Relaxed structures: I4/m Ba2CaWO6(001) on Fd-3m Ge(110)

2 cells of Ba2CaWO6(001) on 3 of Ge(110), with [100] along [001]; the film is strained by +1.3% and −4.5% in the plane and +1.2% along its normal. The learned potential PET-MAD placed the film on the substrate, for up to three pairs of terminations. DFT then relaxed up to 6 Å on each side of the interface, with the rest of the substrate held and the rest of the film rigid, and the same atoms of each slab alone.

The interface (20 Ba, 10 Ca, 66 Ge, 6 H, 60 O and 10 W atoms), relaxed in r2SCAN+rVV10:
172
Lattice="0 5.658 0 -12.0024 0 0 0 0 57.6" pbc="T T F"
H -11.991 1.942 7.076
H -7.991 1.942 7.076
H -3.99 1.942 7.076
H -10.001 5.136 7.072
H -6 5.136 7.072
H -1.999 5.136 7.072
Ge -11.999 2.852 8.318
Ge -7.998 2.852 8.318
Ge -3.997 2.852 8.318
Ge -9.998 4.229 8.318
Ge -5.997 4.229 8.318
Ge -1.997 4.229 8.318
Ge -9.998 0.001 10.289
Ge -5.998 0.001 10.289
Ge -1.997 0.001 10.289
Ge -11.998 1.418 10.289
Ge -7.998 1.418 10.289
Ge -3.997 1.418 10.289
Ge -12.001 2.829 12.291
Ge -8 2.829 12.291
Ge -3.999 2.829 12.291
Ge -9.999 4.246 12.291
Ge -5.999 4.246 12.291
Ge -1.998 4.246 12.291
Ge -10.002 0 14.292
Ge -6.001 0 14.292
Ge -2 0 14.292
Ge -8.002 1.415 14.292
Ge -4.001 1.415 14.292
Ge 0 1.415 14.292
Ge -8.002 2.829 16.292
Ge -4.001 2.829 16.292
Ge 0 2.829 16.292
Ge -10.002 4.244 16.292
Ge -6.001 4.244 16.292
Ge -2 4.244 16.292
Ge -10.002 0 18.293
Ge -6.001 0 18.293
Ge -2 0 18.293
Ge -8.002 1.415 18.293
Ge -4.001 1.415 18.293
Ge 0 1.415 18.293
Ge -8.002 2.829 20.293
Ge -4.001 2.829 20.293
Ge 0 2.829 20.293
Ge -10.002 4.244 20.293
Ge -6.001 4.244 20.293
Ge -2 4.244 20.293
Ge -10.002 0 22.294
Ge -6.001 0 22.294
Ge -2 0 22.294
Ge -8.002 1.415 22.294
Ge -4.001 1.415 22.294
Ge 0 1.415 22.294
Ge -3.993 2.92 24.24
Ge -9.993 4.153 24.24
Ge -0.026 2.834 24.27
Ge -6.027 4.24 24.27
Ge -7.996 2.69 24.398
Ge -1.994 4.382 24.399
Ge -11.822 1.529 26.339
Ge -4.131 1.719 26.343
Ge -10.132 5.352 26.343
Ge -5.819 5.541 26.341
Ge -2.03 0.325 26.43
Ge -8.03 1.088 26.426
Ge -10.79 3.31 27.861
Ge -4.791 3.759 27.864
Ge -8.635 2.081 28.558
Ge -2.636 4.988 28.562
Ge -0.969 3.223 29.22
Ge -6.967 3.842 29.231
O -6.702 3.531 31.059
O -0.701 3.511 31.053
Ba -0.914 0.632 31.334
Ba -6.949 0.791 31.346
Ba -3.981 3.543 31.334
Ba -9.988 3.55 31.328
O -10.193 0.655 31.503
O -4.212 0.759 31.509
O -2.457 5.182 33.241
O -8.785 2.187 33.293
O -2.776 2.175 33.335
O -8.441 5.2 33.272
W -9.986 0.685 33.384
W -3.99 0.691 33.382
Ca -6.965 3.534 33.399
Ca -0.967 3.507 33.396
O -11.502 1.838 33.518
O -11.15 4.821 33.505
O -5.134 4.817 33.476
O -5.513 1.84 33.564
O -9.857 0.678 35.33
O -3.855 0.662 35.332
Ba -1.006 0.669 35.548
Ba -9.982 3.495 35.54
Ba -3.982 3.493 35.537
Ba -7.003 0.674 35.558
O -7.029 3.517 35.704
O -1.024 3.513 35.703
Ca -9.992 0.672 37.638
Ca -3.991 0.672 37.638
O -8.261 2.08 37.64
O -2.26 2.08 37.64
O -11.549 2.257 37.627
O -5.548 2.257 37.627
W -6.991 3.501 37.639
W -0.99 3.501 37.639
O -11.724 4.923 37.636
O -5.723 4.923 37.636
O -8.433 4.747 37.651
O -2.432 4.747 37.651
O -6.982 3.495 39.574
O -0.981 3.495 39.574
Ba -6.99 0.671 39.747
Ba -0.989 0.671 39.747
Ba -9.994 3.502 39.771
Ba -3.993 3.502 39.771
O -10 0.679 39.944
O -3.999 0.679 39.944
W -9.992 0.672 41.879
W -3.991 0.672 41.879
O -11.434 1.918 41.891
O -5.432 1.918 41.891
O -8.723 2.095 41.877
O -2.722 2.095 41.877
Ca -6.991 3.502 41.879
Ca -0.99 3.502 41.879
O -11.261 4.909 41.881
O -5.26 4.909 41.881
O -8.549 5.086 41.868
O -2.548 5.086 41.868
O -9.983 0.666 43.814
O -3.982 0.666 43.814
Ba -6.994 0.673 44.011
Ba -0.993 0.673 44.011
Ba -9.991 3.501 43.987
Ba -3.99 3.501 43.987
O -6.999 3.508 44.184
O -0.998 3.508 44.184
Ca -9.994 0.671 46.037
Ca -3.993 0.671 46.037
O -8.151 1.982 46.13
O -2.15 1.982 46.13
O -11.454 2.369 46.106
O -5.452 2.369 46.106
W -6.993 3.501 46.149
W -0.992 3.501 46.149
O -8.532 4.631 46.128
O -2.531 4.631 46.128
O -11.833 5.017 46.134
O -5.832 5.017 46.134
O -6.984 3.492 48.089
O -0.983 3.492 48.089
O -9.998 0.679 48.273
Ba -6.994 0.672 48.314
O -3.996 0.679 48.273
Ba -0.993 0.672 48.314
Ba -9.996 3.502 48.283
Ba -3.995 3.502 48.283
W -9.994 0.672 50.089
W -3.993 0.672 50.089
O -11.341 1.954 50.3
O -8.692 1.99 50.339
O -5.34 1.954 50.3
O -2.691 1.99 50.339
O -11.292 5.006 50.328
O -8.644 5.043 50.28
O -5.29 5.006 50.328
O -2.642 5.043 50.28
Ca -6.993 3.499 50.519
Ca -0.992 3.499 50.519

The strained slab of I4/m Ba2CaWO6(001) alone (20 Ba, 10 Ca, 60 O and 10 W atoms), relaxed in r2SCAN+rVV10:
100
Lattice="0 5.658 0 -12.0024 0 0 0 0 33.6" pbc="T T F"
O -6.681 3.355 7.093
O -0.693 3.363 7.094
Ba -10.144 3.514 7.341
Ba -4.13 3.516 7.341
Ba -6.946 0.772 7.371
Ba -0.951 0.769 7.375
O -10.095 0.683 7.452
O -4.089 0.685 7.455
O -8.893 2.258 9.344
O -2.892 2.257 9.35
Ca -6.995 3.523 9.337
Ca -0.996 3.523 9.341
O -8.393 5.285 9.322
O -2.391 5.286 9.327
W -9.986 0.686 9.382
W -3.986 0.686 9.385
O -11.095 4.781 9.448
O -5.09 4.778 9.447
O -11.572 1.761 9.476
O -5.574 1.756 9.478
O -9.909 0.676 11.323
O -3.909 0.674 11.325
Ba -9.993 3.496 11.548
Ba -7.002 0.671 11.562
Ba -0.999 0.671 11.561
Ba -3.993 3.497 11.55
O -7.015 3.51 11.703
O -1.014 3.51 11.703
Ca -9.994 0.672 13.636
Ca -3.993 0.672 13.636
O -8.263 2.08 13.638
O -2.262 2.08 13.638
O -11.552 2.257 13.625
O -5.551 2.257 13.625
W -6.994 3.501 13.636
W -0.992 3.501 13.636
O -8.435 4.747 13.648
O -2.434 4.747 13.648
O -11.726 4.923 13.634
O -5.725 4.923 13.634
O -6.985 3.495 15.571
O -0.983 3.495 15.571
Ba -6.993 0.671 15.745
Ba -0.992 0.671 15.745
Ba -9.997 3.502 15.768
Ba -3.996 3.502 15.768
O -10.002 0.678 15.941
O -4.001 0.678 15.941
W -9.994 0.672 17.877
W -3.993 0.672 17.877
O -11.436 1.918 17.889
O -5.435 1.918 17.889
O -8.726 2.094 17.874
O -2.725 2.094 17.874
Ca -6.994 3.501 17.876
Ca -0.993 3.501 17.876
O -11.264 4.909 17.878
O -5.263 4.909 17.878
O -8.551 5.086 17.865
O -2.55 5.086 17.865
O -9.985 0.666 19.812
O -3.984 0.666 19.812
Ba -6.996 0.673 20.009
Ba -0.995 0.673 20.009
Ba -9.993 3.5 19.985
Ba -3.992 3.5 19.985
O -7.002 3.507 20.182
O -1 3.507 20.182
Ca -9.996 0.671 22.034
Ca -3.995 0.671 22.034
O -8.154 1.982 22.128
O -2.152 1.982 22.128
O -11.456 2.369 22.103
O -5.455 2.369 22.103
W -6.995 3.501 22.146
W -0.994 3.501 22.146
O -8.535 4.631 22.125
O -2.533 4.631 22.125
O -11.835 5.017 22.131
O -5.834 5.017 22.131
O -6.987 3.492 24.086
O -0.985 3.492 24.086
O -10 0.679 24.27
Ba -6.997 0.672 24.312
O -3.999 0.679 24.27
Ba -0.996 0.672 24.312
Ba -9.999 3.502 24.28
Ba -3.998 3.502 24.28
W -9.997 0.672 26.087
W -3.995 0.672 26.087
O -11.343 1.954 26.297
O -8.694 1.989 26.336
O -5.342 1.954 26.297
O -2.693 1.989 26.336
O -11.294 5.006 26.325
O -8.646 5.042 26.277
O -5.293 5.006 26.325
O -2.645 5.042 26.277
Ca -6.996 3.499 26.517
Ca -0.995 3.499 26.517

The interface (20 Ba, 10 Ca, 66 Ge, 6 H, 60 O and 10 W atoms), relaxed in r2SCAN+rVV10:
172
Lattice="0 5.658 0 -12.0024 0 0 0 0 57.6" pbc="T T F"
H -11.991 1.942 7.245
H -7.991 1.942 7.245
H -3.99 1.942 7.245
H -10.001 5.136 7.241
H -6 5.136 7.241
H -1.999 5.136 7.241
Ge -11.999 2.852 8.486
Ge -7.998 2.852 8.486
Ge -3.997 2.852 8.486
Ge -9.998 4.229 8.486
Ge -5.997 4.229 8.486
Ge -1.997 4.229 8.486
Ge -9.998 0.001 10.458
Ge -5.998 0.001 10.458
Ge -1.997 0.001 10.458
Ge -11.998 1.418 10.458
Ge -7.998 1.418 10.458
Ge -3.997 1.418 10.458
Ge -12.001 2.829 12.46
Ge -8 2.829 12.46
Ge -3.999 2.829 12.46
Ge -9.999 4.246 12.46
Ge -5.999 4.246 12.46
Ge -1.998 4.246 12.46
Ge -10.002 0 14.461
Ge -6.001 0 14.461
Ge -2 0 14.461
Ge -8.002 1.415 14.461
Ge -4.001 1.415 14.461
Ge 0 1.415 14.461
Ge -8.002 2.829 16.461
Ge -4.001 2.829 16.461
Ge 0 2.829 16.461
Ge -10.002 4.244 16.461
Ge -6.001 4.244 16.461
Ge -2 4.244 16.461
Ge -10.002 0 18.462
Ge -6.001 0 18.462
Ge -2 0 18.462
Ge -8.002 1.415 18.462
Ge -4.001 1.415 18.462
Ge 0 1.415 18.462
Ge -8.002 2.829 20.462
Ge -4.001 2.829 20.462
Ge 0 2.829 20.462
Ge -10.002 4.244 20.462
Ge -6.001 4.244 20.462
Ge -2 4.244 20.462
Ge -10.002 0 22.462
Ge -6.001 0 22.462
Ge -2 0 22.462
Ge -8.002 1.415 22.462
Ge -4.001 1.415 22.462
Ge 0 1.415 22.462
Ge -0.005 2.847 24.43
Ge -8.013 2.851 24.423
Ge -5.987 4.213 24.433
Ge -3.988 2.79 24.523
Ge -10.003 4.265 24.494
Ge -2.013 4.267 24.501
Ge -7.974 1.412 26.436
Ge -0.009 1.483 26.429
Ge -6.01 5.618 26.404
Ge -10.017 0.045 26.51
Ge -1.967 5.656 26.533
Ge -4 1.377 26.584
Ge -7.855 3.19 28.084
Ge -4.002 3.07 28.409
Ge -10.132 4.06 28.436
Ge -0.124 2.615 28.55
Ge -1.911 4.315 28.569
Ge -5.95 4.579 28.651
O -9.915 4.857 30.164
O -3.902 2.585 30.269
Ca -11.739 0.913 30.905
Ca -5.705 0.962 30.887
O -10.04 2.454 31.328
O -7.351 2.596 31.304
W -8.723 3.794 31.294
W -2.669 3.821 31.262
O -4.052 5.093 31.362
O -7.549 5.246 31.44
O -1.459 2.402 31.45
O -1.331 5.037 31.578
O -3.103 3.492 33.097
O -9.072 4.022 33.096
Ba -5.73 3.869 33.24
Ba -2.706 0.895 33.299
Ba -8.708 1.026 33.331
Ba -11.783 3.663 33.278
O -11.581 0.854 33.42
O -5.645 1.071 33.402
W -11.721 0.916 35.339
W -5.729 0.983 35.334
O -7.233 2.182 35.327
O -1.181 2.166 35.297
O -6.989 5.189 35.276
O -1.011 5.159 35.306
O -10.493 2.385 35.381
Ca -8.753 3.796 35.404
Ca -2.762 3.757 35.377
O -4.275 5.411 35.357
O -4.533 2.434 35.479
O -10.267 5.379 35.487
O -11.769 0.938 37.287
O -5.768 0.938 37.287
Ba -8.78 0.945 37.483
Ba -2.779 0.945 37.483
Ba -11.777 3.772 37.46
Ba -5.776 3.772 37.46
O -8.786 3.779 37.657
O -2.784 3.779 37.657
Ca -11.779 0.944 39.592
Ca -5.777 0.944 39.592
O -10.047 2.352 39.594
O -4.046 2.352 39.594
O -7.335 2.529 39.581
O -1.333 2.529 39.581
W -8.778 3.773 39.592
W -2.776 3.773 39.592
O -10.219 5.019 39.604
O -4.218 5.019 39.604
O -7.509 5.195 39.59
O -1.508 5.195 39.59
O -8.769 3.767 41.527
O -2.767 3.767 41.527
Ba -8.777 0.943 41.7
Ba -2.776 0.943 41.7
Ba -11.781 3.774 41.724
Ba -5.78 3.774 41.724
O -11.786 0.95 41.897
O -5.785 0.95 41.897
W -11.778 0.944 43.833
W -5.777 0.944 43.833
O -7.219 2.19 43.845
O -1.218 2.19 43.845
O -10.51 2.366 43.83
O -4.509 2.366 43.83
Ca -8.778 3.773 43.832
Ca -2.777 3.773 43.832
O -7.047 5.181 43.834
O -1.045 5.181 43.834
O -10.335 5.358 43.821
O -4.334 5.358 43.821
O -11.758 0.937 45.762
O -5.756 0.937 45.762
Ba -8.781 0.948 45.918
Ba -2.78 0.948 45.918
Ba -11.773 3.775 45.91
Ba -5.771 3.775 45.91
O -8.83 3.758 46.147
O -2.829 3.758 46.147
O -7.176 2.708 48.047
O -1.175 2.708 48.047
O -7.679 5.335 48.018
O -1.678 5.335 48.018
Ca -11.763 0.938 48.13
Ca -5.762 0.938 48.13
O -9.862 2.194 48.118
O -3.861 2.194 48.118
W -8.777 3.768 48.089
W -2.775 3.768 48.089
O -10.379 4.819 48.114
O -4.378 4.819 48.114
O -8.712 3.787 50.019
O -2.711 3.787 50.019
Ba -8.599 0.938 50.134
Ba -2.597 0.938 50.134
Ba -11.787 3.76 50.095
Ba -5.785 3.76 50.095
O -6.058 0.916 50.386
O -0.056 0.916 50.386

The strained slab of I4/m Ba2CaWO6(001) alone (20 Ba, 10 Ca, 60 O and 10 W atoms), relaxed in r2SCAN+rVV10:
100
Lattice="0 5.658 0 -12.0024 0 0 0 0 33.6" pbc="T T F"
O -7.427 2.376 6.994
O -9.993 4.78 7.041
O -3.966 2.309 7.127
O -1.452 4.853 7.076
Ca -11.692 0.706 7.159
Ca -5.725 0.795 7.159
W -8.702 3.573 7.549
O -10.029 2.21 7.621
O -1.334 2.266 7.558
W -2.7 3.585 7.557
O -7.381 4.942 7.614
O -4.075 4.898 7.569
Ba -2.709 0.758 9.4
Ba -11.71 3.499 9.411
O -8.683 3.561 9.388
O -2.68 3.596 9.386
Ba -5.695 3.659 9.411
Ba -8.707 0.744 9.472
O -11.72 0.615 9.601
O -5.718 0.888 9.601
W -11.71 0.717 11.546
W -5.704 0.779 11.546
O -1.228 1.877 11.534
O -10.546 2.24 11.52
O -6.867 4.913 11.524
O -4.184 5.276 11.515
O -7.25 1.893 11.617
O -4.529 2.277 11.602
Ca -8.706 3.576 11.635
Ca -2.704 3.58 11.637
O -0.875 4.874 11.614
O -10.16 5.262 11.589
O -11.698 0.743 13.502
O -5.696 0.743 13.502
Ba -8.709 0.749 13.699
Ba -2.707 0.749 13.699
Ba -11.706 3.577 13.675
Ba -5.704 3.577 13.675
O -8.714 3.584 13.872
O -2.713 3.584 13.872
Ca -11.707 0.749 15.807
Ca -5.706 0.749 15.807
O -9.976 2.157 15.809
O -3.974 2.157 15.809
O -7.263 2.333 15.796
O -1.262 2.333 15.796
W -8.706 3.578 15.807
W -2.705 3.578 15.807
O -10.148 4.823 15.82
O -4.146 4.823 15.82
O -7.438 5 15.805
O -1.437 5 15.805
O -8.697 3.571 17.742
O -2.696 3.571 17.742
Ba -8.705 0.748 17.916
Ba -2.704 0.748 17.916
Ba -11.709 3.578 17.939
Ba -5.708 3.578 17.939
O -11.715 0.755 18.112
O -5.713 0.755 18.112
W -11.707 0.749 20.048
W -5.705 0.749 20.048
O -10.438 2.171 20.046
O -4.437 2.171 20.046
Ca -8.706 3.578 20.047
Ca -2.705 3.578 20.047
O -6.975 4.986 20.049
O -0.974 4.986 20.049
O -10.264 5.162 20.036
O -4.262 5.162 20.036
O -7.147 1.994 20.06
O -1.146 1.994 20.06
O -11.686 0.742 21.977
O -5.685 0.742 21.977
Ba -8.71 0.752 22.133
Ba -2.708 0.752 22.133
Ba -11.701 3.579 22.126
Ba -5.7 3.579 22.126
O -8.758 3.562 22.363
O -2.757 3.562 22.363
O -7.607 5.139 24.233
O -1.606 5.139 24.233
Ca -11.691 0.743 24.345
Ca -5.69 0.743 24.345
O -9.79 1.999 24.333
O -3.789 1.999 24.333
O -7.104 2.512 24.262
O -1.103 2.512 24.262
W -8.705 3.573 24.304
W -2.704 3.573 24.304
O -10.307 4.623 24.33
O -4.306 4.623 24.33
O -8.64 3.592 26.234
O -2.639 3.592 26.234
Ba -8.527 0.743 26.349
Ba -2.526 0.743 26.349
Ba -11.715 3.565 26.311
Ba -5.714 3.565 26.311
O -11.987 0.72 26.602
O -5.986 0.72 26.602
